Relaxed structures: Cmcm CaAg(001) on Fm-3m Mg2Ge(110)

4 cells of CaAg(001) on 3 of Mg2Ge(110), with [100] along [1-1-2]; the film is strained by −2.4% and −2.6% in the plane and +2.5% along its normal. The learned potential PET-MAD placed the film on the substrate, for up to three pairs of terminations. DFT then relaxed up to 6 Å on each side of the interface, with the rest of the substrate held and the rest of the film rigid, and the same atoms of each slab alone.

The interface (20 Ag, 20 Ca, 30 Ge and 60 Mg atoms), relaxed in r2SCAN+rVV10:
130
Lattice="4.4848 6.3425 0 -8.9696 6.3425 0 0 0 46.08" pbc="T T F"
Ge -2.241 3.172 6.961
Ge 2.244 3.172 6.961
Ge -2.241 9.514 6.961
Mg 0.001 1.714 7.054
Mg -4.484 4.628 7.057
Mg 0.001 4.628 7.057
Mg -4.484 8.056 7.054
Mg 0.001 8.056 7.054
Mg -4.484 10.97 7.057
Ge 0 0 9.177
Mg -2.242 1.612 9.208
Mg -2.241 4.732 9.207
Mg 2.244 4.732 9.207
Ge -4.485 6.343 9.177
Ge 0 6.343 9.177
Mg -6.727 7.954 9.208
Mg -2.242 7.954 9.208
Mg -2.241 11.074 9.207
Mg 0 1.586 11.475
Ge -2.242 3.171 11.475
Ge 2.242 3.171 11.475
Mg -4.485 4.757 11.475
Mg 0 4.757 11.475
Mg -4.485 7.928 11.475
Mg 0 7.928 11.475
Ge -2.242 9.514 11.475
Mg -4.485 11.099 11.475
Ge 0 0 13.717
Mg -2.242 1.586 13.717
Mg -6.727 4.757 13.717
Mg -2.242 4.757 13.717
Mg 2.242 4.757 13.717
Ge -4.485 6.343 13.717
Ge 0 6.343 13.717
Mg -6.727 7.928 13.717
Mg -2.242 7.928 13.717
Mg 0 1.586 15.96
Ge -2.242 3.171 15.96
Ge 2.242 3.171 15.96
Mg -4.485 4.757 15.96
Mg 0 4.757 15.96
Mg -4.485 7.928 15.96
Mg 0 7.928 15.96
Ge -2.242 9.514 15.96
Mg -4.485 11.099 15.96
Ge 0 0 18.202
Mg -2.242 1.586 18.202
Mg -6.727 4.757 18.202
Mg -2.242 4.757 18.202
Mg 2.242 4.757 18.202
Ge -4.485 6.343 18.202
Ge 0 6.343 18.202
Mg -6.727 7.928 18.202
Mg -2.242 7.928 18.202
Mg 0 1.586 20.444
Ge -2.242 3.171 20.444
Ge 2.242 3.171 20.444
Mg -4.485 4.757 20.444
Mg 0 4.757 20.444
Mg -4.485 7.928 20.444
Mg 0 7.928 20.444
Ge -2.242 9.514 20.444
Mg -4.485 11.099 20.444
Mg -2.231 1.577 22.68
Mg -2.248 4.753 22.669
Mg 2.25 4.763 22.673
Ge -4.488 6.338 22.692
Ge 0 6.357 22.687
Mg -6.744 7.92 22.675
Mg -2.233 7.936 22.693
Mg -2.261 11.1 22.698
Ge -4.488 12.676 22.689
Ge -2.229 3.121 24.89
Ge 2.221 3.171 24.886
Mg -4.475 4.741 24.944
Mg -0.055 4.775 24.869
Mg -4.438 7.891 24.923
Ge -2.249 9.534 24.94
Mg 0.01 1.528 24.979
Mg -0.019 7.943 24.996
Mg -4.493 11.085 24.977
Mg -2.159 4.61 27.088
Mg 2.012 4.816 27.054
Mg -6.574 8.008 27.117
Mg -6.68 4.843 27.209
Mg -2.107 1.542 27.309
Ge -4.392 6.241 27.291
Ge -0.139 6.515 27.3
Mg -2.442 8.14 27.318
Ge -4.49 12.583 27.267
Ag -1.354 3.144 29.534
Ag -4.799 7.677 29.517
Ca 0.146 8.924 29.524
Ag 0.811 5.722 29.645
Ag -2.594 10.049 29.657
Ca -2.258 6.01 29.849
Ca -5.478 10.56 29.771
Ca -7.932 7.314 29.861
Ag -2.736 3.766 32.015
Ca -5.353 5.509 31.953
Ag -0.415 6.962 32.036
Ca 2.549 7.154 32.03
Ag -6.043 8.486 32.015
Ca 0.356 3.977 32.128
Ag -3.854 11.603 32.07
Ca -3.043 8.661 32.19
Ag -1.454 2.822 34.437
Ca -2.256 5.801 34.437
Ag 0.789 5.994 34.437
Ca -7.862 7.386 34.437
Ag -4.817 7.579 34.437
Ca -0.014 8.972 34.437
Ca -5.62 10.557 34.437
Ag -2.575 10.75 34.437
Ag -2.801 3.797 36.803
Ca 0.286 3.984 36.797
Ca -5.32 5.57 36.797
Ag -0.559 6.969 36.803
Ca 2.529 7.155 36.797
Ag -6.165 8.554 36.803
Ca -3.077 8.741 36.797
Ag -3.922 11.726 36.803
Ag -1.371 2.776 39.076
Ca -2.218 5.758 39.133
Ag 0.871 5.948 39.076
Ca -7.824 7.343 39.133
Ag -4.735 7.533 39.076
Ca 0.025 8.929 39.133
Ca -5.581 10.515 39.133
Ag -2.493 10.704 39.076

The strained slab of Cmcm CaAg(001) alone (20 Ag and 20 Ca atoms), relaxed in r2SCAN+rVV10:
40
Lattice="4.4848 6.3425 0 -8.9696 6.3425 0 0 0 23.04" pbc="T T F"
Ca -2.321 5.811 6.816
Ca -7.692 7.247 6.798
Ca 0.137 8.811 6.8
Ca -5.689 10.568 6.82
Ag -1.14 2.981 6.883
Ag 0.658 5.706 6.904
Ag -4.589 7.797 6.9
Ag -2.628 10.396 6.884
Ag -2.75 3.776 9.118
Ca -5.322 5.524 9.103
Ca 2.552 7.149 9.104
Ag -3.905 11.655 9.119
Ag -0.525 6.892 9.159
Ag -6.105 8.513 9.158
Ca 0.33 3.922 9.28
Ca -3.024 8.693 9.28
Ag -1.437 2.791 11.539
Ca -2.24 5.769 11.539
Ag 0.805 5.962 11.539
Ca -7.846 7.355 11.539
Ag -4.801 7.548 11.539
Ca 0.002 8.94 11.539
Ca -5.604 10.526 11.539
Ag -2.558 10.719 11.539
Ag -2.785 3.766 13.905
Ca 0.303 3.953 13.898
Ca -5.303 5.538 13.898
Ag -0.542 6.937 13.905
Ca 2.545 7.124 13.898
Ag -6.148 8.523 13.905
Ca -3.061 8.71 13.898
Ag -3.906 11.694 13.905
Ag -1.355 2.745 16.178
Ca -2.201 5.726 16.235
Ag 0.887 5.916 16.178
Ca -7.807 7.312 16.235
Ag -4.719 7.502 16.178
Ca 0.041 8.898 16.235
Ca -5.565 10.483 16.235
Ag -2.476 10.673 16.178
